Relaxed structures from a DFT study of V on Mo's site at the 1/2⟨111⟩ edge dislocation in Mo (Im-3m)

They can include metastable forms and reference structures, such as a clean host or a free molecule. Learned potentials proposed many of the starting structures, and made any amorphous part.

The defect in the dipole's cell (Mo608V), relaxed in PBEsol with the first 428 atoms held:
609
Lattice="39.4671 0 0 0.48 30.9928 -2.5555 0 0 7.6665" pbc="T T T"
Mo 0.737 15.525 -1.279
Mo 19.166 15.548 -1.276
Mo 3.352 15.666 -1.283
Mo 16.553 15.688 -1.271
Mo 5.978 15.79 -1.285
Mo 13.926 15.808 -1.269
Mo 8.623 15.868 -1.281
Mo 11.278 15.875 -1.274
Mo 3.249 20.169 -1.292
Mo 16.651 20.191 -1.264
Mo 5.921 20.255 -1.288
Mo 8.605 20.305 -1.281
Mo 11.294 20.31 -1.274
Mo 13.979 20.27 -1.267
Mo 19.516 24.539 -1.283
Mo 39.84 24.508 -1.276
Mo 3.116 24.606 -1.279
Mo 16.776 24.633 -1.279
Mo 5.853 24.684 -1.278
Mo 8.585 24.732 -1.278
Mo 11.314 24.739 -1.277
Mo 14.043 24.704 -1.277
Mo 22.545 28.731 -1.287
Mo 36.798 28.696 -1.271
Mo 39.632 28.833 -1.274
Mo 19.711 28.874 -1.284
Mo 2.982 28.958 -1.275
Mo 16.897 29.002 -1.282
Mo 5.782 29.067 -1.276
Mo 8.563 29.141 -1.276
Mo 14.105 29.103 -1.283
Mo 11.332 29.156 -1.281
Mo 7.921 9.15 -0.061
Mo 0.536 0.027 -0.001
Mo 17.433 0.123 -0.001
Mo 3.369 0.162 -0.002
Mo 6.193 0.287 -0.003
Mo 14.602 0.259 -0.001
Mo 8.998 0.365 -0.001
Mo 11.792 0.355 -0.001
Mo 26 4.092 0.002
Mo 28.751 4.053 -0.001
Mo 31.499 4.063 -0.003
Mo 34.255 4.121 -0.004
Mo 23.237 4.174 0.003
Mo 37.024 4.211 -0.005
Mo 0.342 4.321 -0.009
Mo 20.457 4.281 0.006
Mo 3.151 4.448 -0.015
Mo 17.654 4.41 0.012
Mo 6.005 4.602 -0.018
Mo 14.806 4.567 0.015
Mo 11.882 4.737 0
Mo 8.942 4.756 -0.001
Mo 26.061 8.509 -0.007
Mo 28.769 8.474 -0.003
Mo 31.477 8.481 0.001
Mo 34.185 8.527 0.005
Mo 23.36 8.578 -0.009
Mo 36.887 8.604 0.007
Mo 20.668 8.673 -0.008
Mo 39.581 8.703 0.005
Mo 2.783 8.817 0
Mo 17.996 8.785 -0.003
Mo 15.368 8.926 0.015
Mo 5.402 8.957 -0.021
Mo 10.372 9.237 0.008
Mo 20.845 13.179 -0.012
Mo 39.395 13.207 0.009
Mo 2.541 13.349 0.006
Mo 18.233 13.32 -0.008
Mo 5.145 13.5 0.004
Mo 15.631 13.474 -0.004
Mo 7.76 13.626 0.002
Mo 13.021 13.609 -0.001
Mo 10.391 13.67 0
Mo 2.426 17.883 -0.013
Mo 18.353 17.864 0.012
Mo 5.066 17.995 -0.012
Mo 15.719 17.981 0.014
Mo 7.724 18.072 -0.007
Mo 10.396 18.096 0.002
Mo 13.065 18.064 0.01
Mo 2.286 22.367 -0.008
Mo 15.813 22.448 0.007
Mo 18.508 22.36 0.006
Mo 4.986 22.452 -0.007
Mo 7.693 22.509 -0.004
Mo 10.401 22.529 0.001
Mo 13.109 22.507 0.004
Mo 21.483 26.634 -0.013
Mo 38.8 26.642 0.008
Mo 2.124 26.756 0.004
Mo 18.688 26.756 -0.007
Mo 4.898 26.854 0.002
Mo 7.657 26.924 0.001
Mo 10.407 26.95 0
Mo 13.156 26.926 -0.003
Mo 15.914 26.857 -0.004
Mo 30.145 30.628 -0.002
Mo 27.348 30.669 -0.003
Mo 32.944 30.681 0
Mo 24.531 30.783 -0.001
Mo 35.763 30.797 -0.001
Mo 21.696 30.924 -0.001
Mo 38.594 30.931 -0.001
Mo 12.836 9.119 0.058
Mo 4.847 6.682 1.25
Mo 7.726 6.818 1.226
Mo 30.587 1.847 1.276
Mo 25.041 1.926 1.281
Mo 27.819 1.855 1.279
Mo 33.362 1.905 1.274
Mo 22.242 2.038 1.281
Mo 36.157 2.006 1.274
Mo 38.969 2.127 1.272
Mo 19.421 2.17 1.283
Mo 2.33 2.26 1.269
Mo 16.58 2.319 1.285
Mo 5.179 2.408 1.269
Mo 8.033 2.543 1.271
Mo 13.721 2.477 1.281
Mo 10.875 2.571 1.279
Mo 25.12 6.316 1.276
Mo 27.85 6.268 1.276
Mo 30.578 6.262 1.276
Mo 33.309 6.298 1.277
Mo 22.385 6.396 1.278
Mo 36.044 6.367 1.277
Mo 19.643 6.496 1.283
Mo 38.785 6.46 1.275
Mo 2.066 6.567 1.267
Mo 16.886 6.612 1.296
Mo 14.068 6.742 1.31
Mo 11.056 6.852 1.3
Mo 22.534 10.842 1.262
Mo 38.594 10.906 1.29
Mo 1.764 11.03 1.288
Mo 19.887 10.957 1.265
Mo 17.268 11.093 1.27
Mo 4.369 11.178 1.281
Mo 14.681 11.264 1.281
Mo 6.945 11.353 1.271
Mo 12.107 11.42 1.286
Mo 9.524 11.462 1.274
Mo 1.608 15.573 1.275
Mo 17.425 15.642 1.284
Mo 4.225 15.71 1.271
Mo 6.857 15.822 1.271
Mo 14.804 15.772 1.287
Mo 9.509 15.879 1.276
Mo 12.163 15.86 1.284
Mo 1.477 20.097 1.264
Mo 4.138 20.201 1.263
Mo 14.872 20.248 1.29
Mo 17.538 20.157 1.291
Mo 6.814 20.276 1.27
Mo 9.502 20.311 1.276
Mo 12.19 20.302 1.284
Mo 1.288 24.542 1.279
Mo 4.029 24.635 1.277
Mo 17.689 24.604 1.276
Mo 6.765 24.704 1.276
Mo 9.495 24.739 1.278
Mo 12.223 24.732 1.278
Mo 14.953 24.684 1.278
Mo 23.495 28.68 1.269
Mo 37.745 28.743 1.284
Mo 20.653 28.828 1.27
Mo 1.106 28.876 1.282
Mo 3.917 28.997 1.28
Mo 17.833 28.961 1.272
Mo 6.712 29.097 1.28
Mo 12.255 29.145 1.275
Mo 15.033 29.074 1.272
Mo 9.486 29.154 1.278
Mo 37.95 4.246 2.55
Mo 1.275 4.361 2.545
Mo 4.096 4.495 2.539
Mo 6.971 4.659 2.537
Mo 26.964 8.493 2.55
Mo 21.564 8.639 2.547
Mo 24.26 8.552 2.547
Mo 6.254 9.014 2.521
Mo 8.748 9.203 2.507
Mo 19.102 13.271 2.546
Mo 3.303 17.923 2.542
Mo 5.95 18.025 2.544
Mo 3.185 22.398 2.547
Mo 5.887 22.475 2.549
Mo 19.617 26.718 2.547
Mo 1.48 0.072 2.554
Mo 18.378 0.075 2.554
Mo 4.312 0.206 2.554
Mo 15.544 0.216 2.554
Mo 7.13 0.321 2.553
Mo 12.727 0.331 2.556
Mo 9.93 0.373 2.554
Mo 24.16 4.143 2.558
Mo 26.917 4.074 2.557
Mo 29.666 4.051 2.554
Mo 32.417 4.078 2.552
Mo 35.176 4.148 2.552
Mo 21.386 4.243 2.561
Mo 18.592 4.365 2.566
Mo 15.761 4.51 2.57
Mo 12.871 4.684 2.567
Mo 9.923 4.78 2.555
Mo 29.671 8.472 2.554
Mo 32.38 8.492 2.558
Mo 35.087 8.55 2.561
Mo 37.787 8.635 2.562
Mo 1.008 8.739 2.56
Mo 18.882 8.746 2.551
Mo 3.665 8.86 2.552
Mo 16.235 8.876 2.562
Mo 13.665 9.045 2.599
Mo 11.18 9.222 2.593
Mo 0.801 13.253 2.564
Mo 3.409 13.399 2.561
Mo 16.498 13.422 2.551
Mo 6.015 13.547 2.559
Mo 13.892 13.569 2.553
Mo 8.635 13.652 2.557
Mo 11.269 13.661 2.556
Mo 16.6 17.945 2.569
Mo 13.952 18.041 2.567
Mo 8.614 18.086 2.55
Mo 11.287 18.092 2.56
Mo 16.712 22.421 2.562
Mo 8.596 22.52 2.553
Mo 11.304 22.526 2.557
Mo 14.012 22.491 2.56
Mo 39.732 26.682 2.562
Mo 3.05 26.791 2.558
Mo 16.837 26.826 2.55
Mo 5.819 26.882 2.557
Mo 8.574 26.938 2.556
Mo 11.323 26.948 2.554
Mo 14.074 26.907 2.552
Mo 28.282 30.645 2.554
Mo 31.076 30.636 2.555
Mo 25.472 30.74 2.554
Mo 33.881 30.716 2.556
Mo 36.706 30.841 2.555
Mo 22.642 30.876 2.555
Mo 39.539 30.976 2.555
Mo 28.742 1.844 3.833
Mo 25.969 1.896 3.836
Mo 31.511 1.86 3.83
Mo 34.292 1.935 3.829
Mo 23.177 1.997 3.836
Mo 37.092 2.045 3.829
Mo 20.364 2.124 3.837
Mo 0.443 2.17 3.827
Mo 3.277 2.308 3.824
Mo 17.53 2.267 3.84
Mo 14.674 2.425 3.839
Mo 6.132 2.458 3.825
Mo 8.98 2.568 3.826
Mo 11.822 2.555 3.837
Mo 26.031 6.296 3.831
Mo 28.759 6.262 3.831
Mo 31.488 6.269 3.831
Mo 34.22 6.318 3.832
Mo 23.297 6.366 3.832
Mo 36.957 6.397 3.832
Mo 0.233 6.494 3.828
Mo 20.558 6.461 3.835
Mo 2.987 6.605 3.816
Mo 17.809 6.572 3.845
Mo 5.788 6.724 3.801
Mo 8.73 6.847 3.791
Mo 36.823 10.834 3.845
Mo 20.767 10.916 3.819
Mo 39.476 10.945 3.845
Mo 18.138 11.045 3.824
Mo 2.636 11.076 3.842
Mo 5.231 11.236 3.833
Mo 15.54 11.203 3.832
Mo 7.805 11.399 3.826
Mo 12.967 11.376 3.841
Mo 10.387 11.468 3.835
Mo 2.48 15.62 3.828
Mo 18.296 15.595 3.837
Mo 15.679 15.732 3.841
Mo 5.101 15.752 3.825
Mo 7.739 15.848 3.828
Mo 13.045 15.837 3.841
Mo 10.394 15.881 3.835
Mo 2.362 20.134 3.819
Mo 18.423 20.121 3.846
Mo 5.028 20.23 3.821
Mo 15.762 20.221 3.846
Mo 7.709 20.293 3.827
Mo 10.398 20.313 3.834
Mo 13.085 20.288 3.841
Mo 2.202 24.575 3.833
Mo 18.602 24.572 3.83
Mo 4.942 24.661 3.832
Mo 7.675 24.72 3.832
Mo 10.405 24.741 3.833
Mo 13.133 24.72 3.833
Mo 15.864 24.66 3.832
Mo 35.848 28.646 3.84
Mo 21.598 28.781 3.825
Mo 38.689 28.789 3.839
Mo 2.045 28.918 3.836
Mo 18.771 28.919 3.827
Mo 4.851 29.034 3.835
Mo 15.964 29.04 3.828
Mo 7.638 29.122 3.835
Mo 13.179 29.128 3.829
Mo 10.409 29.159 3.832
Mo 15.018 6.695 3.86
Mo 12.106 6.833 3.881
Mo 19.324 0.027 5.11
Mo 2.425 0.117 5.11
Mo 5.254 0.248 5.109
Mo 16.488 0.17 5.109
Mo 8.065 0.348 5.109
Mo 13.663 0.298 5.111
Mo 10.86 0.369 5.109
Mo 25.081 4.116 5.113
Mo 27.834 4.061 5.111
Mo 30.582 4.054 5.108
Mo 33.335 4.097 5.107
Mo 22.313 4.207 5.115
Mo 36.099 4.179 5.106
Mo 19.526 4.322 5.119
Mo 38.878 4.283 5.103
Mo 2.211 4.403 5.099
Mo 5.047 4.546 5.093
Mo 16.71 4.458 5.126
Mo 13.843 4.626 5.127
Mo 7.948 4.712 5.099
Mo 10.895 4.772 5.108
Mo 25.16 8.528 5.103
Mo 27.866 8.482 5.106
Mo 30.574 8.474 5.11
Mo 33.283 8.508 5.114
Mo 22.462 8.607 5.102
Mo 35.988 8.576 5.117
Mo 19.774 8.708 5.104
Mo 38.685 8.668 5.117
Mo 1.898 8.776 5.114
Mo 17.114 8.829 5.112
Mo 4.54 8.907 5.101
Mo 14.512 8.981 5.139
Mo 7.095 9.082 5.061
Mo 9.574 9.234 5.087
Mo 19.972 13.224 5.099
Mo 38.521 13.163 5.121
Mo 1.672 13.3 5.119
Mo 4.277 13.45 5.115
Mo 17.365 13.37 5.104
Mo 14.762 13.523 5.107
Mo 6.886 13.59 5.114
Mo 12.146 13.64 5.111
Mo 9.513 13.667 5.112
Mo 1.55 17.84 5.099
Mo 17.478 17.906 5.124
Mo 4.184 17.96 5.098
Mo 14.837 18.013 5.123
Mo 6.836 18.051 5.101
Mo 9.504 18.094 5.109
Mo 12.177 18.081 5.118
Mo 1.388 22.334 5.103
Mo 4.085 22.426 5.103
Mo 17.611 22.392 5.118
Mo 6.79 22.494 5.105
Mo 9.499 22.527 5.11
Mo 12.207 22.519 5.113
Mo 14.913 22.471 5.117
Mo 1.196 26.72 5.116
Mo 20.548 26.677 5.101
Mo 3.974 26.824 5.113
Mo 17.761 26.792 5.105
Mo 6.739 26.905 5.112
Mo 9.491 26.947 5.111
Mo 12.239 26.94 5.108
Mo 14.993 26.884 5.107
Mo 29.214 30.631 5.111
Mo 26.411 30.701 5.109
Mo 32.009 30.654 5.112
Mo 23.587 30.829 5.11
Mo 34.821 30.755 5.111
Mo 37.65 30.886 5.111
Mo 20.75 30.972 5.11
Mo 12.011 9.179 5.168
Mo 6.746 6.771 6.35
Mo 29.665 1.842 6.388
Mo 26.895 1.872 6.391
Mo 32.435 1.88 6.385
Mo 24.11 1.959 6.391
Mo 35.223 1.969 6.385
Mo 21.304 2.08 6.392
Mo 38.03 2.085 6.383
Mo 1.385 2.214 6.382
Mo 18.477 2.218 6.394
Mo 4.227 2.357 6.38
Mo 15.628 2.372 6.396
Mo 7.084 2.505 6.384
Mo 12.77 2.521 6.391
Mo 9.927 2.575 6.386
Mo 24.209 6.34 6.387
Mo 26.94 6.28 6.386
Mo 29.668 6.26 6.387
Mo 32.398 6.281 6.387
Mo 35.132 6.341 6.387
Mo 21.472 6.427 6.389
Mo 37.871 6.428 6.387
Mo 1.149 6.53 6.381
Mo 18.727 6.533 6.397
Mo 3.913 6.644 6.367
Mo 15.956 6.653 6.412
Mo 13.098 6.794 6.433
Mo 9.837 6.851 6.375
Mo 21.649 10.878 6.373
Mo 37.71 10.868 6.401
Mo 0.888 10.987 6.401
Mo 19.011 11 6.377
Mo 3.505 11.125 6.396
Mo 16.403 11.146 6.383
Mo 6.089 11.297 6.385
Mo 13.826 11.325 6.396
Mo 8.665 11.438 6.381
Mo 11.248 11.452 6.396
V 29.683 19.529 -1.281
Mo 27.13 19.617 -1.287
Mo 32.238 19.6 -1.273
Mo 24.544 19.795 -1.277
Mo 34.825 19.768 -1.281
Mo 37.43 19.928 -1.289
Mo 21.938 19.953 -1.269
Mo 0.593 20.057 -1.292
Mo 19.307 20.083 -1.266
Mo 27.973 24.161 -1.326
Mo 25.06 24.302 -1.306
Mo 22.267 24.425 -1.292
Mo 37.086 24.396 -1.264
Mo 28.254 28.442 -1.284
Mo 31.094 28.431 -1.272
Mo 33.943 28.545 -1.273
Mo 25.402 28.572 -1.285
Mo 31.352 24.149 -1.234
Mo 34.286 24.278 -1.249
Mo 28.786 12.912 -0.006
Mo 31.458 12.918 0.003
Mo 26.121 12.961 -0.013
Mo 34.121 12.979 0.009
Mo 23.473 13.055 -0.015
Mo 36.767 13.081 0.011
Mo 26.185 17.433 0.001
Mo 28.809 17.355 -0.011
Mo 31.427 17.36 -0.009
Mo 34.051 17.458 -0.006
Mo 23.578 17.578 0.002
Mo 36.658 17.606 -0.008
Mo 20.972 17.728 0.008
Mo 39.269 17.751 -0.011
Mo 28.892 21.75 -0.05
Mo 31.311 21.788 0.043
Mo 26.413 21.951 -0.043
Mo 33.807 21.99 0.029
Mo 23.841 22.121 -0.009
Mo 36.402 22.141 0.001
Mo 21.192 22.252 0.003
Mo 39.063 22.263 -0.007
Mo 30.153 26.214 -0.002
Mo 27.207 26.311 -0.014
Mo 33.105 26.344 0.017
Mo 24.315 26.488 -0.017
Mo 35.979 26.508 0.014
Mo 29.02 24.134 1.249
Mo 26.008 24.255 1.244
Mo 27.883 10.7 1.27
Mo 30.571 10.691 1.277
Mo 33.257 10.727 1.284
Mo 25.201 10.752 1.264
Mo 35.934 10.802 1.289
Mo 27.912 15.146 1.268
Mo 30.563 15.126 1.277
Mo 25.27 15.229 1.267
Mo 33.212 15.184 1.284
Mo 35.844 15.295 1.283
Mo 22.648 15.358 1.27
Mo 38.462 15.432 1.279
Mo 20.037 15.5 1.277
Mo 30.542 19.538 1.267
Mo 27.974 19.577 1.263
Mo 25.397 19.733 1.273
Mo 33.118 19.651 1.28
Mo 35.695 19.826 1.271
Mo 22.808 19.905 1.283
Mo 20.186 20.042 1.289
Mo 38.305 19.973 1.265
Mo 32.351 24.18 1.326
Mo 35.227 24.319 1.302
Mo 23.19 24.385 1.258
Mo 38.006 24.435 1.286
Mo 20.431 24.502 1.271
Mo 29.2 28.427 1.274
Mo 26.356 28.52 1.273
Mo 32.041 28.458 1.282
Mo 34.896 28.595 1.284
Mo 27.007 12.937 2.544
Mo 24.354 13.02 2.54
Mo 21.719 13.136 2.542
Mo 34.922 17.506 2.55
Mo 37.528 17.656 2.547
Mo 0.675 17.796 2.544
Mo 29.693 21.761 2.548
Mo 27.235 21.876 2.497
Mo 24.706 22.071 2.539
Mo 0.49 22.299 2.548
Mo 25.271 26.43 2.539
Mo 22.422 26.588 2.541
Mo 29.677 12.909 2.552
Mo 32.347 12.932 2.561
Mo 35.005 13.009 2.566
Mo 37.645 13.121 2.566
Mo 29.68 17.333 2.553
Mo 27.054 17.392 2.555
Mo 32.308 17.379 2.551
Mo 24.444 17.526 2.557
Mo 21.841 17.679 2.562
Mo 19.228 17.82 2.566
Mo 32.143 21.853 2.613
Mo 34.663 22.046 2.572
Mo 22.078 22.213 2.556
Mo 37.286 22.186 2.553
Mo 19.406 22.326 2.561
Mo 31.134 26.24 2.555
Mo 28.2 26.253 2.554
Mo 34.071 26.401 2.571
Mo 36.924 26.555 2.568
Mo 26.094 10.731 3.821
Mo 28.778 10.692 3.828
Mo 31.467 10.698 3.835
Mo 34.152 10.748 3.842
Mo 23.421 10.809 3.818
Mo 28.793 15.129 3.828
Mo 31.445 15.141 3.837
Mo 26.148 15.195 3.822
Mo 34.091 15.216 3.84
Mo 23.52 15.312 3.824
Mo 36.717 15.339 3.837
Mo 20.907 15.452 3.83
Mo 39.333 15.479 3.833
Mo 28.825 19.545 3.838
Mo 31.394 19.564 3.842
Mo 26.251 19.672 3.827
Mo 33.972 19.709 3.835
Mo 23.673 19.852 3.838
Mo 36.56 19.879 3.825
Mo 21.063 19.998 3.843
Mo 39.182 20.016 3.82
Mo 26.981 24.2 3.788
Mo 24.121 24.345 3.809
Mo 21.347 24.465 3.824
Mo 38.924 24.472 3.838
Mo 30.148 28.424 3.835
Mo 27.307 28.476 3.828
Mo 32.99 28.497 3.836
Mo 24.449 28.625 3.825
Mo 30.272 24.133 3.854
Mo 33.331 24.232 3.868
Mo 36.161 24.357 3.853
Mo 27.896 12.922 5.102
Mo 30.568 12.91 5.111
Mo 25.236 12.988 5.097
Mo 33.234 12.954 5.119
Mo 35.887 13.044 5.122
Mo 22.595 13.094 5.096
Mo 27.934 17.37 5.115
Mo 30.551 17.35 5.116
Mo 33.178 17.417 5.106
Mo 25.314 17.477 5.112
Mo 22.71 17.629 5.116
Mo 35.79 17.556 5.105
Mo 38.397 17.704 5.101
Mo 20.1 17.774 5.12
Mo 30.488 21.741 5.148
Mo 28.065 21.806 5.058
Mo 25.565 22.016 5.083
Mo 35.525 22.094 5.119
Mo 22.962 22.168 5.109
Mo 38.171 22.225 5.106
Mo 20.3 22.29 5.116
Mo 29.184 26.22 5.112
Mo 32.13 26.289 5.123
Mo 26.235 26.37 5.093
Mo 23.366 26.54 5.095
Mo 35.029 26.457 5.126
Mo 37.864 26.599 5.121
Mo 32.963 21.924 5.156
Mo 26.987 10.713 6.379
Mo 29.675 10.689 6.386
Mo 32.363 10.71 6.393
Mo 24.311 10.78 6.374
Mo 35.043 10.774 6.399
Mo 29.678 15.125 6.385
Mo 27.029 15.166 6.379
Mo 32.33 15.158 6.393
Mo 24.395 15.269 6.379
Mo 34.968 15.254 6.395
Mo 21.777 15.404 6.383
Mo 37.59 15.385 6.392
